Relaxed structures: P6322 BaAl2O4(0001) on I4/mcm SrS2(001)

5 cells of BaAl2O4(0001) on 3 of SrS2(001), with [1-100] along [1-10]; the film is strained by −0.1% and −3.9% in the plane and +1.0% along its normal. The learned potential PET-MAD placed the film on the substrate, for up to three pairs of terminations. DFT then relaxed up to 6 Å on each side of the interface, with the rest of the substrate held and the rest of the film rigid, and the same atoms of each slab alone.

The interface (50 Al, 25 Ba, 100 O, 60 S and 30 Sr atoms), relaxed in r2SCAN+rVV10:
265
Lattice="6.1029 6.1029 0 -12.2057 6.1029 0 0 0 56" pbc="T T F"
S -8.42 5.364 7.442
S -2.317 5.364 7.442
S 3.786 5.364 7.442
S -9.89 6.848 7.442
S -3.787 6.848 7.442
S 2.316 6.848 7.442
Sr -3.047 3.053 9.066
Sr -6.1 6.098 9.058
Sr 0.003 6.098 9.058
Sr -9.15 9.156 9.066
Sr -3.047 9.156 9.066
Sr -6.1 12.201 9.058
S 0.743 2.308 10.912
S -6.847 3.8 10.919
S -0.744 3.8 10.919
S -5.36 8.41 10.912
S 0.743 8.41 10.912
S -6.847 9.903 10.919
S -9.902 5.358 11.018
S -3.799 5.358 11.018
S 2.304 5.358 11.018
S -8.406 6.846 11.018
S -2.303 6.846 11.018
S 3.799 6.846 11.018
Sr 0 0 12.887
Sr -3.051 3.051 12.887
Sr 3.051 3.051 12.887
Sr -6.103 6.103 12.887
Sr 0 6.103 12.887
Sr -3.051 9.154 12.887
S -0.743 2.308 14.795
S -5.359 3.795 14.795
S 0.743 3.795 14.795
S -8.411 5.359 14.795
S -2.308 5.359 14.795
S 3.795 5.359 14.795
S -9.898 6.846 14.795
S -3.795 6.846 14.795
S 2.308 6.846 14.795
S -6.846 8.411 14.795
S -0.743 8.411 14.795
S -5.359 9.898 14.795
Sr 0 0 16.704
Sr -3.051 3.051 16.704
Sr 3.051 3.051 16.704
Sr -6.103 6.103 16.704
Sr 0 6.103 16.704
Sr -3.051 9.154 16.704
S 0.743 2.308 18.613
S -6.846 3.795 18.613
S -0.743 3.795 18.613
S -9.898 5.36 18.613
S -3.795 5.359 18.613
S 2.308 5.359 18.613
S -8.411 6.846 18.613
S -2.308 6.846 18.613
S 3.795 6.846 18.613
S -5.359 8.411 18.613
S 0.743 8.411 18.613
S -6.846 9.898 18.613
Sr 0 0 20.522
Sr -3.051 3.051 20.522
Sr 3.051 3.051 20.522
Sr -6.103 6.103 20.522
Sr 0 6.103 20.522
Sr -3.051 9.154 20.522
S 3.834 5.312 22.252
S -8.419 5.358 22.328
S -9.958 6.797 22.33
S 2.348 6.792 22.284
S -3.785 6.901 22.396
S -6.841 8.392 22.386
S -0.733 2.389 22.485
S -2.313 5.386 22.548
S -5.399 9.925 22.498
S -5.275 3.803 22.598
S 0.764 3.884 22.555
S -0.644 8.368 22.618
Sr -9.154 9.017 24.116
Sr -6.147 6.117 24.154
Sr 5.808 6.217 24.279
Sr -3.015 9.219 24.299
Sr 0.723 6.302 24.715
S -10.107 5.475 25.685
Sr -2.767 4.25 25.82
S -8.485 6.776 25.773
S 3.469 7.235 25.831
S 3.454 5.139 25.852
S -2.031 7.004 25.924
S -4.134 7.088 26.057
O 0.453 5.939 27.409
O -1.061 3.708 27.488
Al -1.536 2.075 27.846
O -3.921 4.673 27.897
Al -0.489 7.318 27.853
O 0.422 8.733 27.894
O -3.015 9.396 27.853
Al -3.996 10.814 27.915
Al 3.306 3.773 28.029
O -0.262 1.014 28.109
Al -4.976 6.041 28.092
O 1.661 3.389 28.186
O -6.653 5.851 28.223
O -7.842 8.562 28.173
Al 0.322 4.457 28.388
O -5.621 10.497 28.388
Al -7.964 6.921 28.717
O -2.916 2.179 28.84
Al -4.32 3.2 28.77
O 3.785 5.178 28.847
O -9.472 6.054 28.771
Al 5.47 5.618 28.879
O -1.638 7.163 29.079
Al -3.073 8.17 29.058
O -4.412 7.082 29.304
O 0.288 4.649 30.268
Ba 1.43 1.674 30.428
O -4.569 3.514 30.482
O -7.876 7.131 30.507
Ba -7.221 4.351 30.58
O 5.565 5.968 30.574
O -3.139 8.885 30.619
Ba -5.963 9.051 30.611
Ba -2.428 5.369 30.669
Ba 2.607 6.589 30.677
Al 0.465 4.621 32.15
Al -4.419 3.414 32.249
Al 5.401 5.864 32.288
Al -8.043 7.088 32.252
Al -3.161 8.349 32.28
O -1.879 0.962 32.777
O 0.048 3.041 32.762
O -2.756 3.748 32.753
O -5.54 4.624 32.777
O 2.126 4.969 32.753
O -8.496 5.482 32.762
O -0.658 5.845 32.777
O -11.3 6.19 32.753
O -3.613 6.702 32.762
O -6.418 7.41 32.753
O 1.269 7.923 32.762
O -9.202 8.286 32.777
O -1.536 8.631 32.753
O -4.32 9.506 32.777
O -7.275 10.364 32.762
Al -1.553 2.599 33.258
Al 3.33 3.82 33.258
Al -5.214 6.261 33.258
Al -0.332 7.481 33.258
Al -3.994 11.143 33.258
Ba 1.268 1.768 35.003
O -1.569 2.599 35.004
O 3.313 3.819 35.004
Ba -7.277 4.21 35.003
Ba -2.394 5.43 35.003
O -5.23 6.26 35.004
Ba 2.488 6.651 35.003
O -0.348 7.481 35.004
Ba -6.056 9.092 35.003
O -4.01 11.143 35.004
Al -1.564 2.612 36.75
Al 3.318 3.833 36.75
Al -5.226 6.274 36.75
Al -0.344 7.494 36.75
Al -4.006 11.156 36.75
O -0.415 1.407 37.25
O -3.198 2.283 37.24
O 1.685 3.504 37.24
O -1.12 4.213 37.244
O -4.077 5.069 37.25
O 3.762 5.433 37.244
O -6.859 5.945 37.24
O 0.806 6.29 37.25
O -9.664 6.654 37.244
O -1.977 7.165 37.24
O -4.782 7.874 37.244
O -7.738 8.731 37.25
O 0.101 9.095 37.244
O -2.856 9.951 37.25
O -5.639 10.827 37.24
Al -4.402 3.435 37.738
Al 0.48 4.655 37.738
Al 5.363 5.876 37.738
Al -8.063 7.096 37.738
Al -3.181 8.317 37.738
Ba 1.322 1.823 39.484
O -4.391 3.441 39.483
Ba -7.222 4.264 39.484
O 0.491 4.661 39.483
Ba -2.339 5.484 39.484
O 5.373 5.882 39.483
Ba 2.543 6.705 39.484
O -8.053 7.103 39.483
O -3.171 8.323 39.483
Ba -6.001 9.146 39.484
Al -4.392 3.422 41.229
Al 0.49 4.642 41.229
Al 5.372 5.863 41.229
Al -8.054 7.083 41.229
Al -3.172 8.304 41.229
O -1.879 0.962 41.736
O 0.048 3.041 41.722
O -2.756 3.748 41.712
O -5.54 4.624 41.736
O 2.126 4.969 41.712
O -8.496 5.482 41.722
O -0.658 5.845 41.736
O -11.3 6.19 41.712
O -3.613 6.702 41.722
O -6.418 7.41 41.712
O 1.269 7.923 41.722
O -9.202 8.286 41.736
O -1.536 8.631 41.712
O -4.32 9.506 41.736
O -7.275 10.364 41.722
Al -1.553 2.599 42.217
Al 3.33 3.82 42.217
Al -5.214 6.261 42.217
Al -0.332 7.481 42.217
Al -3.994 11.143 42.217
Ba 1.232 1.754 43.961
O -1.55 2.626 43.964
O 3.333 3.847 43.964
Ba -7.312 4.195 43.961
O -10.094 5.067 43.964
Ba -2.429 5.416 43.961
O -5.211 6.288 43.964
Ba 2.453 6.636 43.961
O -0.329 7.508 43.964
Ba -6.091 9.077 43.961
Al -1.615 2.597 45.708
Al 3.268 3.817 45.708
Al -5.276 6.258 45.708
Al -0.394 7.479 45.708
Al -4.056 11.141 45.708
O -3.28 2.254 46.099
O 1.602 3.474 46.099
O -6.942 5.915 46.099
O -2.06 7.136 46.099
O -5.721 10.798 46.099
O -0.482 1.371 46.208
O -4.144 5.033 46.208
O 0.738 6.253 46.208
O -7.806 8.695 46.208
O -2.923 9.915 46.208
O -1.182 4.176 46.299
O 3.701 5.396 46.299
O -9.726 6.617 46.299
O -4.843 7.838 46.299
O 0.039 9.058 46.299
Al -4.433 3.398 46.783
Al 0.45 4.619 46.783
Al 5.332 5.84 46.783
Al -8.094 7.06 46.783
Al -3.212 8.281 46.783
Ba 1.227 1.797 48.29
Ba -7.317 4.238 48.29
Ba -2.435 5.458 48.29
Ba 2.447 6.679 48.29
Ba -6.097 9.12 48.29
O -4.248 3.399 48.51
O 0.634 4.62 48.51
O 5.517 5.84 48.51
O -7.91 7.061 48.51
O -3.027 8.282 48.51

The strained slab of P6322 BaAl2O4(0001) alone (50 Al, 25 Ba and 100 O atoms), relaxed in r2SCAN+rVV10:
175
Lattice="6.1029 6.1029 0 -12.2057 6.1029 0 0 0 33.6" pbc="T T F"
Al -1.572 2.653 6.6
Al 3.31 3.873 6.601
Al -10.116 5.094 6.601
Al -5.233 6.315 6.601
Al -0.351 7.536 6.601
O -3.206 2.324 6.75
O -6.001 3.034 6.812
O 1.676 3.544 6.75
O -1.119 4.254 6.814
O 3.763 5.474 6.816
O -6.867 5.985 6.752
O -9.663 6.695 6.813
O -1.985 7.206 6.752
O -4.78 7.916 6.81
O -5.648 10.867 6.75
O -0.432 1.463 6.91
O -4.093 5.126 6.912
O 0.789 6.346 6.911
O -7.755 8.786 6.91
O -2.873 10.008 6.912
Al -4.393 3.463 7.267
Al 0.489 4.683 7.267
Al 5.371 5.904 7.267
Al -8.056 7.124 7.267
Al -3.173 8.345 7.267
Ba 1.344 1.835 9.035
O -4.35 3.402 9.025
Ba -7.199 4.277 9.034
O 0.532 4.623 9.025
Ba -2.317 5.497 9.035
O 5.416 5.844 9.025
Ba 2.565 6.718 9.035
O -8.012 7.064 9.025
O -3.131 8.283 9.025
Ba -5.979 9.159 9.034
Al -4.355 3.406 10.772
Al 0.527 4.626 10.772
Al 5.409 5.847 10.772
Al -8.017 7.067 10.772
Al -3.135 8.288 10.772
O -1.842 0.946 11.282
O 0.085 3.024 11.268
O -2.72 3.732 11.259
O -5.504 4.607 11.282
O 2.162 4.952 11.259
O -8.459 5.465 11.268
O -0.621 5.828 11.282
O -11.264 6.173 11.259
O -3.577 6.686 11.268
O -6.382 7.394 11.259
O 1.305 7.906 11.268
O -9.165 8.269 11.282
O -1.499 8.614 11.259
O -4.283 9.49 11.282
O -7.239 10.347 11.268
Al -1.516 2.582 11.764
Al 3.366 3.803 11.764
Al -5.178 6.244 11.764
Al -0.296 7.465 11.764
Al -3.957 11.126 11.764
Ba 1.304 1.752 13.509
O -1.532 2.582 13.509
O 3.35 3.802 13.509
Ba -7.24 4.193 13.509
Ba -2.358 5.413 13.509
O -5.194 6.244 13.509
Ba 2.525 6.634 13.509
O -0.312 7.464 13.509
Ba -6.019 9.075 13.509
O -3.973 11.126 13.509
Al -1.528 2.595 15.255
Al 3.354 3.816 15.255
Al -10.072 5.036 15.255
Al -5.19 6.257 15.255
Al -0.307 7.478 15.255
O -3.161 2.267 15.745
O 1.721 3.487 15.745
O -1.083 4.196 15.749
O 3.799 5.417 15.749
O -6.823 5.928 15.745
O -9.627 6.637 15.749
O -1.94 7.149 15.745
O -4.745 7.858 15.749
O 0.137 9.078 15.749
O -5.602 10.81 15.745
O -0.379 1.391 15.755
O -4.04 5.053 15.755
O 0.842 6.273 15.755
O -7.702 8.714 15.755
O -2.82 9.935 15.755
Al -4.365 3.418 16.243
Al 0.517 4.639 16.243
Al 5.399 5.859 16.243
Al -8.027 7.08 16.243
Al -3.145 8.3 16.243
Ba 1.359 1.806 17.99
O -4.355 3.424 17.989
Ba -7.185 4.247 17.99
O 0.528 4.645 17.989
Ba -2.303 5.468 17.99
O 5.41 5.865 17.989
Ba 2.579 6.688 17.99
O -8.016 7.086 17.989
O -3.134 8.306 17.989
Ba -5.965 9.129 17.99
Al -4.356 3.405 19.735
Al 0.527 4.626 19.735
Al 5.409 5.846 19.735
Al -8.018 7.067 19.735
Al -3.135 8.287 19.735
O -1.842 0.946 20.241
O 0.085 3.024 20.227
O -2.72 3.732 20.218
O -5.504 4.607 20.241
O 2.162 4.952 20.218
O -8.459 5.465 20.227
O -0.621 5.828 20.241
O -11.264 6.173 20.218
O -3.577 6.686 20.227
O -6.382 7.394 20.218
O 1.305 7.906 20.227
O -9.165 8.269 20.241
O -1.499 8.614 20.218
O -4.283 9.49 20.241
O -7.239 10.347 20.227
Al -1.516 2.582 20.723
Al 3.366 3.803 20.723
Al -5.178 6.244 20.723
Al -0.296 7.465 20.723
Al -3.957 11.126 20.723
Ba 1.269 1.737 22.466
O -1.513 2.609 22.469
O 3.369 3.83 22.469
Ba -7.275 4.178 22.466
O -10.057 5.051 22.469
Ba -2.393 5.399 22.466
O -5.175 6.271 22.469
Ba 2.489 6.619 22.466
O -0.292 7.492 22.469
Ba -6.055 9.061 22.466
Al -1.578 2.58 24.214
Al 3.304 3.801 24.214
Al -5.24 6.242 24.214
Al -0.358 7.462 24.214
Al -4.019 11.124 24.214
O -3.244 2.237 24.605
O 1.639 3.458 24.605
O -6.905 5.899 24.605
O -2.023 7.119 24.605
O -5.685 10.781 24.605
O -0.446 1.355 24.714
O -4.108 5.016 24.714
O 0.775 6.237 24.714
O -7.769 8.678 24.714
O -2.887 9.899 24.714
O -1.145 4.159 24.804
O 3.737 5.38 24.804
O -9.689 6.6 24.804
O -4.807 7.821 24.804
O 0.075 9.041 24.804
Al -4.396 3.382 25.289
Al 0.486 4.602 25.289
Al 5.368 5.823 25.289
Al -8.058 7.043 25.289
Al -3.176 8.264 25.289
Ba 1.263 1.78 26.795
Ba -7.281 4.221 26.795
Ba -2.398 5.442 26.795
Ba 2.484 6.662 26.795
Ba -6.06 9.103 26.795
O -4.211 3.383 27.015
O 0.671 4.603 27.015
O 5.553 5.824 27.015
O -7.873 7.044 27.015
O -2.991 8.265 27.015

The interface (50 Al, 25 Ba, 100 O, 60 S and 30 Sr atoms), relaxed in r2SCAN+rVV10:
265
Lattice="6.1029 6.1029 0 -12.2057 6.1029 0 0 0 56" pbc="T T F"
S -8.42 5.364 7.073
S -2.317 5.364 7.073
S 3.786 5.364 7.073
S -9.89 6.848 7.074
S -3.787 6.848 7.074
S 2.316 6.848 7.074
Sr -3.047 3.053 8.698
Sr -6.1 6.098 8.689
Sr 0.003 6.098 8.689
Sr -9.15 9.156 8.698
Sr -3.047 9.156 8.698
Sr -6.1 12.201 8.689
S 0.743 2.308 10.544
S -5.36 8.41 10.544
S 0.743 8.41 10.544
S -6.847 3.8 10.551
S -0.744 3.8 10.551
S -9.902 5.358 10.65
S -3.799 5.358 10.65
S 2.304 5.358 10.65
S -8.406 6.846 10.649
S -2.303 6.846 10.649
S 3.799 6.846 10.649
S -6.847 9.903 10.551
Sr 0 0 12.518
Sr -3.051 3.051 12.518
Sr 3.051 3.051 12.518
Sr -6.103 6.103 12.518
Sr 0 6.103 12.518
Sr -3.051 9.154 12.518
S -0.743 2.308 14.427
S -5.359 3.795 14.427
S 0.743 3.795 14.427
S -8.411 5.359 14.427
S -2.308 5.359 14.427
S 3.795 5.359 14.427
S -9.898 6.846 14.427
S -3.795 6.846 14.427
S 2.308 6.846 14.427
S -6.846 8.411 14.427
S -0.743 8.411 14.427
S -5.359 9.898 14.427
Sr 0 0 16.335
Sr -3.051 3.051 16.335
Sr 3.051 3.051 16.335
Sr -6.103 6.103 16.335
Sr 0 6.103 16.335
Sr -3.051 9.154 16.335
S 0.743 2.308 18.244
S -6.846 3.795 18.244
S -0.743 3.795 18.244
S -9.898 5.36 18.244
S -3.795 5.359 18.244
S 2.308 5.359 18.244
S -8.411 6.846 18.244
S -2.308 6.846 18.244
S 3.795 6.846 18.244
S -5.359 8.411 18.244
S 0.743 8.411 18.244
S -6.846 9.898 18.244
Sr 0 0 20.153
Sr -3.051 3.051 20.153
Sr 3.051 3.051 20.153
Sr -6.103 6.103 20.153
Sr 0 6.103 20.153
Sr -3.051 9.154 20.153
S -8.511 5.404 21.828
S -3.759 6.748 21.846
S -2.258 5.284 21.939
S -9.975 6.902 21.939
S 3.813 5.376 21.977
S 2.317 6.867 21.979
S 0.744 3.798 22.074
S -0.746 2.308 22.29
S -5.497 3.839 22.276
S -6.88 8.33 22.258
S -0.83 8.376 22.269
S -5.315 9.766 22.287
Sr 2.997 3.226 23.925
Sr 0.168 6.041 23.929
Sr -3.124 3.288 24.128
Sr -11.966 6.049 24.137
Sr -6.899 5.861 24.188
Sr -3.294 8.355 24.216
S 3.69 6.748 25.32
S -9.443 4.901 25.403
S -4.271 5.823 25.442
S -2.191 5.754 25.619
S -9.46 6.976 25.622
S 2.241 5.306 25.917
O -4.432 2.429 28.29
O 0.454 3.389 28.283
O -7.835 5.83 28.331
O -3.063 7.505 28.309
O -6.792 10.764 28.29
Ba -1.637 1.576 28.507
Ba -0.406 6.538 28.523
Ba -8.965 8.974 28.548
Ba -5.262 5.228 28.604
Ba -3.996 10.139 28.578
Al -4.441 2.428 30.036
Al 0.427 3.61 30.014
Al -8.027 6.084 30.043
Al -3.183 7.373 30.041
Al -6.842 10.95 30.024
O -0.318 0.377 30.534
O 0.882 5.239 30.506
O -9.701 5.828 30.513
O -4.832 7.02 30.533
O -7.637 7.726 30.535
O 0.006 8.219 30.544
O -1.213 3.323 30.568
O 3.709 4.567 30.557
O -2.089 6.114 30.608
O 1.59 2.491 30.72
O -4.019 4.015 30.651
O 2.789 7.333 30.651
O -2.791 8.946 30.709
O -5.711 9.815 30.746
O -6.939 4.936 30.809
Al -2.404 4.472 31.105
Al 2.47 5.673 31.085
Al -10.931 6.917 31.091
Al -6.041 8.14 31.103
Al -1.163 9.364 31.146
Ba -1.535 1.614 32.837
O 2.485 5.631 32.84
O -10.921 6.837 32.843
O -2.346 4.45 32.852
Ba -5.189 5.287 32.886
Ba -0.318 6.502 32.864
O -6.043 8.051 32.85
Ba -8.849 8.94 32.853
O -1.097 9.256 32.874
Ba -3.972 10.174 32.87
Al -2.359 4.409 34.599
Al 2.523 5.629 34.599
Al -10.903 6.85 34.599
Al -6.021 8.071 34.599
Al -1.139 9.291 34.599
O 0.154 1.95 35.106
O -2.801 2.807 35.092
O -5.606 3.515 35.083
O 2.081 4.028 35.092
O -8.39 4.391 35.106
O -0.724 4.736 35.083
O -3.507 5.611 35.106
O 4.159 5.956 35.083
O -6.463 6.469 35.092
O 1.375 6.832 35.106
O -9.268 7.177 35.083
O -1.581 7.689 35.092
O -4.385 8.397 35.083
O -7.169 9.273 35.106
O -5.242 11.351 35.092
Al -4.402 2.366 35.588
Al 0.48 3.586 35.588
Al -8.064 6.027 35.588
Al -3.182 7.248 35.588
Al -6.843 10.91 35.588
Ba -1.582 1.535 37.333
O -4.418 2.365 37.333
O 0.464 3.586 37.333
Ba -5.244 5.197 37.333
O -8.08 6.027 37.333
Ba -0.361 6.417 37.333
O -3.198 7.247 37.333
Ba -8.905 8.858 37.333
Ba -4.023 10.079 37.333
O -6.859 10.909 37.333
Al -4.414 2.378 39.079
Al 0.468 3.599 39.079
Al -8.076 6.04 39.079
Al -3.193 7.261 39.079
Al -6.855 10.922 39.079
O -0.308 0.318 39.573
O 1.618 2.394 39.579
O -1.165 3.27 39.569
O -3.969 3.979 39.573
O 3.718 4.491 39.569
O -6.926 4.836 39.579
O 0.913 5.2 39.573
O -9.709 5.712 39.569
O -2.044 6.056 39.579
O -4.826 6.932 39.569
O 2.838 7.277 39.579
O -7.631 7.641 39.573
O 0.056 8.153 39.569
O -2.749 8.861 39.573
O -5.706 9.718 39.579
Al -2.369 4.422 40.067
Al 2.513 5.642 40.067
Al -10.913 6.863 40.067
Al -6.031 8.084 40.067
Al -1.148 9.304 40.067
Ba -1.527 1.589 41.814
O -2.358 4.428 41.813
Ba -5.189 5.251 41.814
O 2.524 5.648 41.813
Ba -0.307 6.471 41.814
O -10.902 6.869 41.813
O -6.02 8.09 41.813
Ba -8.851 8.912 41.814
O -1.138 9.31 41.813
Ba -3.968 10.133 41.814
Al -2.359 4.409 43.559
Al 2.523 5.629 43.559
Al -10.903 6.85 43.559
Al -6.021 8.071 43.559
Al -1.139 9.291 43.559
O -5.606 3.515 44.042
O -0.724 4.736 44.042
O 4.159 5.956 44.042
O -9.268 7.177 44.042
O -4.385 8.397 44.042
O 0.154 1.95 44.066
O -2.801 2.807 44.051
O 2.081 4.028 44.051
O -8.39 4.391 44.066
O -3.507 5.611 44.066
O -6.463 6.469 44.051
O 1.375 6.832 44.066
O -1.581 7.689 44.051
O -7.169 9.273 44.066
O -5.242 11.351 44.051
Al -4.402 2.366 44.547
Al 0.48 3.586 44.547
Al -8.064 6.027 44.547
Al -3.182 7.248 44.547
Al -6.843 10.91 44.547
Ba -1.608 1.539 46.295
O -4.403 2.371 46.293
O 0.479 3.592 46.293
Ba -5.27 5.2 46.295
O -8.065 6.033 46.293
Ba -0.388 6.421 46.295
O -3.182 7.253 46.293
Ba -8.932 8.862 46.295
Ba -4.05 10.083 46.295
O -6.844 10.915 46.293
Al -4.457 2.387 48.049
Al 0.425 3.608 48.049
Al -8.119 6.049 48.049
Al -3.237 7.269 48.049
Al -6.899 10.931 48.049
O -1.233 3.297 48.417
O 3.65 4.518 48.417
O -9.777 5.738 48.417
O -4.894 6.959 48.417
O -0.012 8.179 48.417
O -0.363 0.322 48.536
O 1.566 2.406 48.53
O -4.025 3.983 48.536
O -6.978 4.847 48.53
O 0.857 5.204 48.536
O -2.096 6.068 48.53
O 2.787 7.288 48.53
O -7.687 7.645 48.536
O -2.805 8.865 48.536
O -5.757 9.73 48.53
Al -2.423 4.438 48.736
Al 2.46 5.658 48.736
Al -10.967 6.879 48.736
Al -6.084 8.099 48.736
Al -1.202 9.32 48.736

The strained slab of P6322 BaAl2O4(0001) alone (50 Al, 25 Ba and 100 O atoms), relaxed in r2SCAN+rVV10:
175
Lattice="6.1029 6.1029 0 -12.2057 6.1029 0 0 0 33.6" pbc="T T F"
O 0.429 3.372 6.591
O -8.141 5.836 6.59
O -3.22 7.019 6.591
O 1.619 8.316 6.591
O -6.9 10.726 6.591
Ba -1.659 1.565 6.816
Ba -5.318 5.205 6.813
Ba -0.455 6.456 6.823
Ba -8.991 8.884 6.818
Ba -4.111 10.125 6.818
Al -4.482 2.353 8.321
Al 0.404 3.565 8.316
Al -8.14 6.008 8.317
Al -3.259 7.224 8.315
Al -6.922 10.894 8.318
O -0.381 0.321 8.806
O -4.045 3.982 8.819
O 0.839 5.199 8.799
O -7.705 7.642 8.805
O -2.82 8.861 8.79
O -1.24 3.281 8.866
O 3.643 4.498 8.873
O -9.78 5.719 8.88
O -4.903 6.942 8.863
O -0.015 8.157 8.886
O 1.549 2.415 9.003
O -6.994 4.852 8.99
O -2.114 6.08 9.011
O 2.77 7.294 8.98
O -5.777 9.74 8.997
Al -2.457 4.412 9.389
Al 2.422 5.631 9.382
Al -11.002 6.852 9.388
Al -6.12 8.073 9.383
Al -1.24 9.291 9.384
Ba -1.613 1.56 11.14
O -2.475 4.337 11.133
Ba -5.274 5.222 11.137
O 2.402 5.569 11.129
Ba -0.392 6.442 11.143
O -11.027 6.783 11.132
O -6.14 8.003 11.13
Ba -8.935 8.883 11.14
O -1.269 9.228 11.13
Ba -4.053 10.103 11.141
Al -2.456 4.345 12.879
Al 2.426 5.565 12.879
Al -11 6.786 12.879
Al -6.118 8.007 12.879
Al -1.236 9.227 12.879
O 0.058 1.885 13.385
O -2.898 2.743 13.371
O -5.703 3.451 13.362
O 1.984 3.964 13.371
O -8.486 4.327 13.385
O -0.82 4.671 13.362
O -3.604 5.547 13.385
O 4.062 5.892 13.362
O -6.56 6.405 13.371
O 1.278 6.768 13.385
O -9.364 7.113 13.362
O -1.677 7.625 13.371
O -4.482 8.333 13.362
O -7.266 9.209 13.385
O -5.339 11.287 13.371
Al -4.499 2.302 13.867
Al 0.383 3.522 13.867
Al -8.161 5.963 13.867
Al -3.278 7.184 13.867
Al -6.94 10.846 13.867
Ba -1.679 1.471 15.612
O -4.515 2.301 15.613
O 0.367 3.522 15.613
Ba -5.34 5.133 15.612
O -8.177 5.963 15.613
Ba -0.458 6.353 15.612
O -3.294 7.183 15.613
Ba -9.002 8.794 15.612
Ba -4.12 10.015 15.612
O -6.956 10.845 15.613
Al -4.511 2.314 17.358
Al 0.372 3.535 17.358
Al -8.172 5.976 17.358
Al -3.29 7.197 17.358
Al -6.952 10.858 17.358
O -1.262 3.206 17.849
O 3.621 4.427 17.849
O -9.806 5.648 17.849
O -4.923 6.868 17.849
O -0.041 8.089 17.849
O -0.405 0.254 17.852
O 1.521 2.33 17.858
O -4.066 3.915 17.852
O -7.023 4.772 17.858
O 0.816 5.136 17.852
O -2.141 5.992 17.858
O 2.742 7.213 17.858
O -7.728 7.577 17.852
O -2.846 8.797 17.852
O -5.802 9.654 17.858
Al -2.466 4.358 18.346
Al 2.417 5.578 18.346
Al -11.01 6.799 18.346
Al -6.127 8.02 18.346
Al -1.245 9.24 18.346
Ba -1.624 1.525 20.093
O -2.455 4.364 20.092
Ba -5.286 5.187 20.093
O 2.427 5.584 20.092
Ba -0.403 6.407 20.093
O -10.999 6.805 20.092
O -6.117 8.026 20.092
Ba -8.947 8.848 20.093
O -1.235 9.246 20.092
Ba -4.065 10.069 20.093
Al -2.456 4.345 21.838
Al 2.426 5.565 21.838
Al -11 6.786 21.838
Al -6.118 8.007 21.838
Al -1.236 9.227 21.838
O 0.058 1.885 22.345
O -2.898 2.743 22.33
O -5.703 3.451 22.321
O 1.984 3.964 22.33
O -8.486 4.327 22.345
O -0.82 4.671 22.321
O -3.604 5.547 22.345
O 4.062 5.892 22.321
O -6.56 6.405 22.33
O 1.278 6.768 22.345
O -9.364 7.113 22.321
O -1.677 7.625 22.33
O -4.482 8.333 22.321
O -7.266 9.209 22.345
O -5.339 11.287 22.33
Al -4.499 2.302 22.826
Al 0.383 3.522 22.826
Al -8.161 5.963 22.826
Al -3.278 7.184 22.826
Al -6.94 10.846 22.826
Ba -1.705 1.475 24.575
O -4.5 2.307 24.572
O 0.383 3.528 24.572
Ba -5.367 5.136 24.575
O -8.162 5.969 24.572
Ba -0.485 6.357 24.575
O -3.279 7.189 24.572
Ba -9.029 8.798 24.575
Ba -4.147 10.019 24.575
O -6.941 10.851 24.572
Al -4.554 2.323 26.328
Al 0.328 3.544 26.328
Al -8.216 5.985 26.328
Al -3.334 7.205 26.328
Al -6.995 10.867 26.328
O -1.33 3.233 26.696
O 3.553 4.454 26.696
O -9.874 5.674 26.696
O -4.991 6.895 26.696
O -0.109 8.115 26.696
O -0.46 0.258 26.816
O 1.469 2.342 26.809
O -4.122 3.919 26.816
O -7.075 4.783 26.809
O 0.76 5.14 26.816
O -2.193 6.004 26.809
O 2.69 7.224 26.809
O -7.784 7.581 26.816
O -2.901 8.801 26.816
O -5.854 9.666 26.809
Al -2.519 4.374 27.015
Al 2.363 5.594 27.015
Al -11.063 6.815 27.015
Al -6.181 8.035 27.015
Al -1.299 9.256 27.015
